Relaxed surfaces of CaGa2O4 (P21/c)

Miller indices refer to the conventional cell with roughly a = 7.9 Å, b = 10.6 Å, c = 11.8 Å, beta = 131.0°. A slab's termination, or an adsorbate's site, needn't be the most stable one. Unless it was free, the lattice is the bulk crystal's, which may come from another functional.

A (100) slab (16 Ca, 32 Ga and 64 O atoms), relaxed in r2SCAN:
112
Lattice="10.5192 0 0 0 11.6183 0 0 0 26.0156" pbc="T T F"
O 2.822 1.527 7.481
O 2.437 7.337 7.481
O 9.769 4.542 7.94
O 6.009 10.351 7.94
O 10.132 1.351 8.268
O 7.31 2.88 8.305
O 5.647 7.16 8.268
O 8.468 8.689 8.305
Ga 3.695 2.78 8.495
Ga 9.187 2.965 8.5
Ca 6.753 5.13 8.502
Ca 1.14 5.425 8.487
Ga 1.565 8.589 8.495
Ga 6.592 8.774 8.5
Ca 9.026 10.939 8.502
Ca 4.12 11.234 8.487
Ga 1.379 1.465 8.653
O 4.473 4.391 8.74
Ga 3.881 7.274 8.653
O 0.787 10.2 8.74
O 1.874 3.216 9.326
O 3.385 9.025 9.326
O 4.83 1.618 9.373
O 0.429 7.427 9.373
Ga 6.639 1.886 9.671
Ga 9.14 7.695 9.671
O 7.562 0.296 9.967
O 8.217 6.105 9.967
O 2.223 0.536 10.071
O 3.037 6.345 10.071
O 9.041 3.051 10.38
O 6.738 8.86 10.38
Ga 4.069 4.919 10.54
Ga 1.191 10.728 10.54
Ga 9.153 4.795 10.899
Ga 6.626 10.604 10.899
O 0.454 5.079 11.1
O 4.806 10.889 11.1
Ga 1.411 3.495 11.156
O 5.737 5.196 11.214
Ga 3.848 9.304 11.156
O 10.042 11.005 11.214
O 6.465 2.256 11.509
O 9.314 8.065 11.509
Ca 4.058 1.388 11.564
Ca 1.202 7.197 11.564
O 3.198 3.753 11.731
O 2.062 9.563 11.731
Ca 8.858 1.328 11.848
Ca 6.921 7.137 11.848
O 0.569 2.19 12.108
O 4.69 7.999 12.108
Ga 6.569 3.922 12.264
Ga 9.209 9.731 12.264
O 8.188 4.82 12.507
O 7.591 10.629 12.507
O 2.929 0.989 13.509
O 2.331 6.798 13.509
Ga 1.31 1.887 13.752
Ga 3.95 7.696 13.752
O 5.829 3.619 13.907
O 9.95 9.428 13.907
Ca 3.599 4.481 14.167
Ca 1.661 10.29 14.167
O 8.458 2.056 14.285
O 7.321 7.865 14.285
O 1.206 3.554 14.507
Ca 9.317 4.421 14.451
O 4.054 9.363 14.507
Ca 6.461 10.231 14.451
O 0.477 0.613 14.801
O 4.782 6.422 14.801
O 5.714 0.73 14.915
Ga 6.671 2.314 14.86
O 10.065 6.539 14.915
Ga 9.108 8.123 14.86
Ga 3.893 1.014 15.117
Ga 1.366 6.824 15.117
Ga 9.328 0.89 15.475
Ga 6.45 6.7 15.475
O 3.782 2.758 15.636
O 1.478 8.567 15.636
O 7.482 5.273 15.945
O 8.296 11.082 15.945
O 2.302 5.513 16.049
O 2.957 11.322 16.049
Ga 1.379 3.923 16.345
Ga 3.881 9.732 16.345
O 10.09 4.191 16.643
O 5.689 10 16.643
O 7.134 2.593 16.69
O 8.645 8.402 16.69
O 9.732 1.418 17.275
O 6.046 7.227 17.275
Ga 6.639 4.344 17.362
Ga 9.14 10.153 17.362
Ca 6.399 0.384 17.529
Ca 1.494 0.679 17.513
Ga 3.927 2.844 17.515
Ga 8.954 3.029 17.521
Ca 9.379 6.193 17.529
Ca 3.766 6.488 17.513
Ga 1.333 8.653 17.515
Ga 6.825 8.838 17.521
O 2.051 2.93 17.711
O 4.872 4.458 17.748
O 3.209 8.739 17.711
O 0.388 10.267 17.748
O 4.51 1.267 18.075
O 0.75 7.076 18.075
O 8.082 4.282 18.534
O 7.697 10.091 18.534

A (11-1) slab (16 Ca, 32 Ga and 64 O atoms), relaxed in r2SCAN:
112
Lattice="8.9004 0 0 -0.2734 13.0849 0 0 0 27.5202" pbc="T T F"
O 2.151 4.078 7.458
O 2.027 10.157 7.574
Ga 0.931 5.152 8.117
O 3.835 1.92 8.184
O 1.093 6.927 8.296
Ga 3.51 10.915 8.288
Ga 3.613 3.726 8.543
O 4.658 9.619 8.483
O 6.146 13.012 8.464
Ca 1.788 0.944 8.674
Ca 2.901 8.142 8.653
Ga 0.614 10.276 8.754
O 5.12 4.707 8.916
O 8.24 9.002 8.902
O 0.248 12.094 8.932
O 8.255 5.124 8.977
Ga 4.94 0.734 9.054
O 3.304 12.467 9.175
Ga 8.333 7.111 9.388
Ga 7.583 12.881 9.552
O 8.505 1.568 9.822
Ca 6.342 9.631 9.946
Ca 7.049 3.559 10.06
O 6.538 7.282 10.094
O 2.762 3.71 10.204
Ga 5.209 6.015 10.229
O 1.697 9.808 10.275
O 3.593 6.948 10.547
O 5.201 1.642 10.686
O 2.179 1.067 11.019
O 7.088 11.88 11.03
O 0.292 6.991 11.098
Ga 3.539 2.347 11.189
Ca 2.33 11.82 11.329
Ga 0.528 1.837 11.421
Ca 1.861 5.342 11.529
Ga 0.817 8.714 11.513
O 6.012 5.01 11.612
O 4.777 9.67 11.616
O 0.285 3.623 11.843
Ga 3.76 8.185 12.013
O 8.057 9.322 12.041
Ga 7.961 11.095 12.489
Ca 6.321 0.619 12.634
Ca 7.094 7.165 12.641
O 8.636 0.843 12.728
O 3.778 3.126 12.796
O 2.142 8.611 12.773
O 3.955 12.201 12.833
Ga 5.367 4.002 13.016
O 4.799 7.12 13.065
Ga 4.983 10.673 13.129
O 6.757 2.845 13.192
O 0.738 11.516 13.242
Ga 8.344 3.673 13.499
O 6.598 11.393 13.707
O 2.303 5.521 13.813
Ga 0.83 0.156 14.021
O 2.416 0.984 14.329
O 8.163 5.397 14.278
Ga 3.917 6.241 14.391
O 4.102 9.794 14.455
Ga 3.533 12.912 14.505
O 5.395 0.702 14.724
O 4.946 4.713 14.687
O 6.758 8.302 14.747
O 0.537 2.986 14.792
Ca 2.853 3.21 14.886
Ca 1.806 9.748 14.879
Ga 0.939 5.818 15.032
O 0.844 7.591 15.479
Ga 5.14 8.728 15.507
O 8.889 0.205 15.677
O 4.123 7.243 15.905
O 2.888 11.903 15.908
Ga 8.083 8.2 16.007
Ca 7.039 11.571 15.991
Ga 8.645 1.991 16.099
Ca 6.57 5.093 16.191
Ga 5.635 1.481 16.332
O 8.609 9.922 16.423
O 6.995 2.761 16.501
O 1.812 5.033 16.491
O 3.973 2.186 16.834
O 5.307 9.965 16.973
O 7.204 7.105 17.245
O 6.412 0.119 17.316
Ga 3.691 10.899 17.291
O 2.362 9.632 17.427
Ca 2.125 0.269 17.46
Ca 2.558 7.282 17.574
O 0.668 2.261 17.698
Ga 1.317 4.032 17.968
Ga 0.567 9.802 18.132
O 5.597 4.446 18.345
Ga 4.234 3.095 18.466
O 0.645 11.79 18.543
O 8.652 4.82 18.588
O 0.661 7.912 18.618
O 3.78 12.207 18.604
Ca 7.386 2.885 18.846
Ga 8.287 6.638 18.767
Ca 5.999 8.771 18.867
Ga 5.561 0.102 18.977
O 4.242 7.295 19.038
O 2.754 3.902 19.056
Ga 5.391 5.998 19.232
O 7.807 9.986 19.224
O 5.338 1.909 19.336
Ga 7.969 11.761 19.404
O 6.874 6.756 19.946
O 6.749 12.835 20.062
